Relaxed surfaces of Cs2HgSe2 (Pbam)

Miller indices refer to the conventional cell with roughly a = 8.2 Å, b = 10.2 Å, c = 4.7 Å. A slab's termination, or an adsorbate's site, needn't be the most stable one. Unless it was free, the lattice is the bulk crystal's, which may come from another functional.

A (110) slab (8 Cs, 4 Hg and 8 Se atoms), relaxed in r2SCAN+rVV10:
20
Lattice="4.7343 0 0 0 13.1514 0 0 0 28.4058" pbc="T T F"
Cs 0 12.586 8.289
Se 2.367 9.864 8.692
Cs 0 7.19 9.466
Se 2.367 1.52 9.905
Hg 2.367 3.72 10.926
Hg 2.367 10.336 11.074
Se 2.367 5.939 11.955
Cs 0 0.456 12.457
Se 2.367 10.853 13.447
Cs 0 8.138 13.931
Cs 0 4.404 14.475
Se 2.367 1.689 14.959
Cs 0 12.086 15.949
Se 2.367 6.603 16.451
Hg 2.367 2.206 17.332
Hg 2.367 8.822 17.479
Se 2.367 11.023 18.501
Cs 0 5.352 18.94
Se 2.367 2.678 19.714
Cs 0 13.108 20.117

A (021) slab (12 Cs, 6 Hg and 12 Se atoms), relaxed in r2SCAN+rVV10:
30
Lattice="8.2208 0 0 0 13.9653 0 0 0 24.6376" pbc="T T F"
Cs 7.174 4.621 8.221
Cs 5.157 11.604 8.221
Se 6.063 1.18 8.276
Se 6.268 8.163 8.276
Hg 3.93 2.094 8.944
Hg 0.18 9.077 8.944
Cs 3.258 6.417 9.424
Cs 0.852 13.399 9.424
Se 1.778 3.072 9.525
Se 2.333 10.054 9.525
Se 5.995 5.161 11.693
Se 6.336 12.143 11.693
Cs 7.247 1.778 11.777
Cs 5.084 8.761 11.777
Hg 0 5.941 12.319
Hg 4.11 12.923 12.319
Cs 3.137 3.121 12.861
Se 2.226 6.721 12.944
Cs 0.974 10.103 12.861
Se 1.885 13.703 12.944
Se 5.888 1.827 15.113
Se 6.443 8.81 15.113
Cs 4.962 5.465 15.214
Cs 7.369 12.447 15.214
Hg 8.041 2.805 15.693
Hg 4.29 9.787 15.693
Cs 3.064 0.278 16.416
Se 1.953 3.719 16.362
Cs 1.047 7.26 16.416
Se 2.157 10.701 16.362

A (111) slab (12 Cs, 6 Hg and 12 Se atoms), relaxed in r2SCAN+rVV10:
30
Lattice="9.4866 0 0 2.3626 11.0548 0 0 0 26.7803" pbc="T T F"
Se 3.817 6.76 8.334
Cs 9.833 5.579 8.556
Se 7.461 2.894 8.928
Cs 7.669 10.977 9.291
Hg 9.431 1.678 9.648
Hg 5.835 7.24 9.569
Cs 4.045 3.599 9.948
Se 1.982 0.551 10.332
Cs 2.01 8.761 10.679
Se 7.93 7.71 10.769
Se 1.588 5.285 12.072
Cs 7.594 4.236 12.358
Se 5.186 1.449 12.67
Cs 5.531 9.46 13.077
Hg 7.142 0.199 13.39
Hg 3.58 5.726 13.39
Cs 1.629 1.992 13.704
Se 11.461 10.003 14.11
Cs 9.053 7.216 14.422
Se 5.572 6.167 14.708
Se 8.716 3.742 16.011
Cs 5.15 2.691 16.102
Se 5.178 10.901 16.448
Cs 3.115 7.853 16.832
Hg 7.215 9.774 17.132
Hg 1.325 4.212 17.211
Cs 8.977 0.475 17.489
Se 9.185 8.558 17.852
Cs 6.814 5.873 18.225
Se 3.343 4.692 18.446

A (101) slab (12 Cs, 6 Hg and 12 Se atoms), relaxed in r2SCAN+rVV10:
30
Lattice="9.4866 0 0 0 10.2654 0 0 0 28.8665" pbc="T T F"
Se 3.673 9.468 8.352
Cs 0.236 8.422 8.861
Hg 5.711 0.014 9.368
Cs 1.636 1.766 9.767
Se 7.55 6.054 10.334
Se 7.795 0.78 10.389
Cs 4.084 7.024 10.974
Hg 0.019 5.12 11.404
Cs 5.612 3.336 11.782
Se 1.578 9.334 12.335
Se 2.068 4.209 12.364
Cs 7.568 8.513 13.039
Hg 3.554 0.019 13.393
Cs 9.066 1.738 13.832
Se 5.204 6.056 14.361
Se 5.518 0.923 14.506
Cs 1.656 6.87 15.034
Hg 7.168 5.151 15.474
Cs 3.154 3.381 15.827
Se 9.144 4.202 16.532
Se 8.654 9.341 16.502
Cs 5.11 8.469 17.085
Hg 1.217 10.253 17.463
Cs 6.638 1.892 17.892
Se 3.172 0.922 18.533
Se 2.927 5.913 18.477
Cs 9.086 6.899 19.1
Hg 5.011 5.147 19.498
Cs 0.999 3.289 20.005
Se 7.049 4.335 20.515

A (201) slab (24 Cs, 12 Hg and 24 Se atoms), relaxed in r2SCAN+rVV10:
60
Lattice="10.2654 0 0 0 12.5393 0 0 0 34.7323" pbc="T T F"
Se 2.956 0.212 7.812
Se 2.177 6.482 7.812
Cs 4.132 3.476 7.879
Cs 1.001 9.745 7.879
Hg 1.097 5.108 9.479
Hg 4.036 11.378 9.479
Cs 8.268 1.371 10.526
Cs 7.13 7.64 10.526
Se 5.98 4.153 10.92
Se 9.418 10.423 10.92
Se 0.505 3.718 11.375
Se 4.628 9.988 11.375
Cs 1.792 0.401 11.793
Cs 3.341 6.671 11.793
Hg 5.044 2.723 12.651
Hg 0.089 8.993 12.651
Cs 8.419 5.001 13.681
Cs 6.979 11.271 13.681
Se 9.335 1.457 14.102
Se 6.063 7.727 14.102
Se 4.238 1.228 14.39
Se 0.895 7.498 14.39
Cs 1.732 3.914 14.869
Cs 3.401 10.183 14.869
Hg 5.138 6.246 15.796
Hg 10.26 12.516 15.796
Cs 6.89 2.312 16.74
Cs 8.508 8.582 16.74
Se 9.333 5.013 17.245
Se 6.065 11.282 17.245
Se 4.2 4.777 17.487
Se 0.932 11.047 17.487
Cs 3.376 1.208 17.992
Cs 1.757 7.478 17.992
Hg 0.005 3.544 18.937
Hg 5.128 9.813 18.937
Cs 6.865 5.876 19.863
Cs 8.534 12.146 19.863
Se 6.027 2.292 20.343
Se 9.371 8.562 20.343
Se 0.931 2.063 20.63
Se 4.202 8.333 20.63
Cs 3.286 4.789 21.051
Cs 1.846 11.058 21.051
Hg 5.221 0.797 22.081
Hg 10.177 7.067 22.081
Cs 8.473 3.119 22.939
Cs 6.925 9.389 22.939
Se 5.638 6.072 23.357
Se 9.76 12.342 23.357
Se 0.847 5.637 23.813
Se 4.285 11.906 23.813
Cs 1.997 2.149 24.206
Cs 3.136 8.419 24.206
Hg 6.23 4.682 25.254
Hg 9.168 10.952 25.254
Cs 6.134 0.045 26.853
Se 7.309 3.308 26.92
Cs 9.265 6.314 26.853
Se 8.089 9.578 26.92

A (221) slab (16 Cs, 8 Hg and 16 Se atoms), relaxed in r2SCAN+rVV10 with the first 20 atoms held:
40
Lattice="12.5393 0 0 -5.3896 11.9963 0 0 0 28.2257" pbc="T T F"
Se -4.132 10.853 11.836
Cs 4.82 11.785 11.791
Se 5.067 4.715 12.068
Cs 3.94 1.218 12.656
Hg 0.027 3.163 12.785
Hg -2.668 9.161 12.785
Cs 8.654 5.108 12.914
Se 7.527 1.611 13.502
Se -1.203 7.469 13.733
Cs 2.384 6.538 13.779
Cs 1.245 10.179 14.447
Se 4.832 9.247 14.492
Se 1.492 3.109 14.724
Cs -5.024 11.608 15.312
Hg 8.992 1.557 15.441
Hg 6.297 7.555 15.441
Cs 5.079 3.502 15.57
Se 3.952 0.005 16.158
Cs -1.191 4.931 16.434
Se 7.762 5.863 16.389
Se 2.246 4.69 8.132
Cs 1.486 1.357 9.009
Se 4.918 0.482 9.242
Cs 7.36 2.783 9.969
Cs -0.03 6.644 10.015
Hg 3.617 4.713 10.089
Hg 0.933 10.762 10.195
Se -1.432 3.201 10.83
Se 2.449 9.089 11.114
Cs 5.79 8.084 11.162
Se 1.181 7.627 17.112
Cs -2.16 8.632 17.063
Se 10.451 1.518 17.396
Hg 2.696 5.954 18.031
Hg 5.402 0.007 18.136
Cs 3.66 10.072 18.211
Cs 1.659 1.937 18.256
Se 4.101 4.237 18.983
Cs 7.533 3.363 19.217
Se 6.773 0.03 20.094

A (031) slab (16 Cs, 8 Hg and 16 Se atoms), relaxed in r2SCAN+rVV10 with the first 18 atoms held:
40
Lattice="8.2208 0 0 0 17.5242 0 0 0 27.6376" pbc="T T F"
Cs 0.869 11.843 11.723
Hg 4.11 14.775 11.739
Cs 7.352 0.184 11.755
Se 5.986 3.534 12.35
Se 1.876 15.336 12.514
Cs 3.242 1.162 13.109
Hg 0 4.095 13.125
Cs 4.979 7.027 13.142
Se 6.345 10.378 13.737
Se 2.234 4.655 13.901
Cs 0.869 8.006 14.496
Hg 4.11 10.938 14.512
Cs 7.352 13.871 14.528
Se 5.986 17.221 15.123
Se 1.876 11.499 15.288
Hg 0 0.258 15.899
Cs 4.979 3.19 15.915
Cs 3.242 14.85 15.883
Se 6.161 0.544 8.282
Cs 7.291 3.826 8.878
Cs 0.673 15.98 8.853
Hg 3.983 1.129 9.11
Se 6.159 7.259 9.611
Se 1.764 1.813 9.864
Cs 5.087 10.61 10.308
Cs 3.279 5.086 10.372
Hg 0.121 7.886 10.428
Se 6.313 14.105 10.951
Se 2.324 8.601 11.178
Se 6.435 6.432 16.46
Se 2.202 0.928 16.687
Hg 4.231 7.148 17.209
Cs 0.977 4.423 17.33
Cs 7.389 9.947 17.265
Se 5.874 13.22 17.774
Se 2.048 7.774 18.027
Hg 8.094 13.904 18.527
Cs 3.18 11.207 18.76
Cs 4.784 16.577 18.785
Se 2.051 14.489 19.356

A (001) slab (12 Cs, 6 Hg and 12 Se atoms), relaxed in r2SCAN+rVV10:
30
Lattice="8.2208 0 0 0 10.2654 0 0 0 30.5828" pbc="T T F"
Cs 4.809 1.414 8.513
Cs 7.522 6.547 8.513
Se 6.219 3.993 10.452
Se 6.113 9.126 10.452
Se 2.213 1.065 10.606
Hg 4.034 5.073 10.559
Se 1.897 6.197 10.606
Hg 0.077 10.206 10.559
Cs 0.852 3.439 12.844
Cs 3.258 8.571 12.844
Cs 5.014 1.672 12.989
Cs 7.317 6.805 12.989
Hg 0 0 15.291
Se 2.215 1.003 15.281
Se 6.326 4.13 15.302
Hg 4.11 5.133 15.291
Se 1.895 6.136 15.281
Se 6.006 9.262 15.302
Cs 0.904 3.461 17.594
Cs 3.207 8.593 17.594
Cs 4.963 1.694 17.738
Cs 7.368 6.827 17.738
Hg 8.144 0.059 20.023
Se 6.324 4.068 19.977
Hg 4.187 5.192 20.023
Se 6.007 9.201 19.977
Se 2.108 1.14 20.13
Se 2.002 6.272 20.13
Cs 0.699 3.719 22.07
Cs 3.411 8.852 22.07
